Relaxed crystal structures

Ag2ZnGeTeS3 (P1), relaxed in r2SCAN+rVV10:
{"group": "P1", "cell": {"a": 5.731, "b": 6.009, "c": 6.689, "alpha": 65.08, "beta": 64.31, "gamma": 90}, "sites": [["Ag", "1a", 0.986, 0.988, 0.979], ["Ag", "1a", 0.6113, 0.2337, 0.5659], ["Zn", "1a", 0.213, 0.6958, 0.5233], ["Ge", "1a", 0.4758, 0.487, 1.0118], ["Te", "1a", 0.0823, 0.107, 0.2955], ["S", "1a", 0.5724, 0.6174, 0.2406], ["S", "1a", 0.3498, 0.7919, 0.7662], ["S", "1a", 0.8228, 0.3827, 0.7691]]}
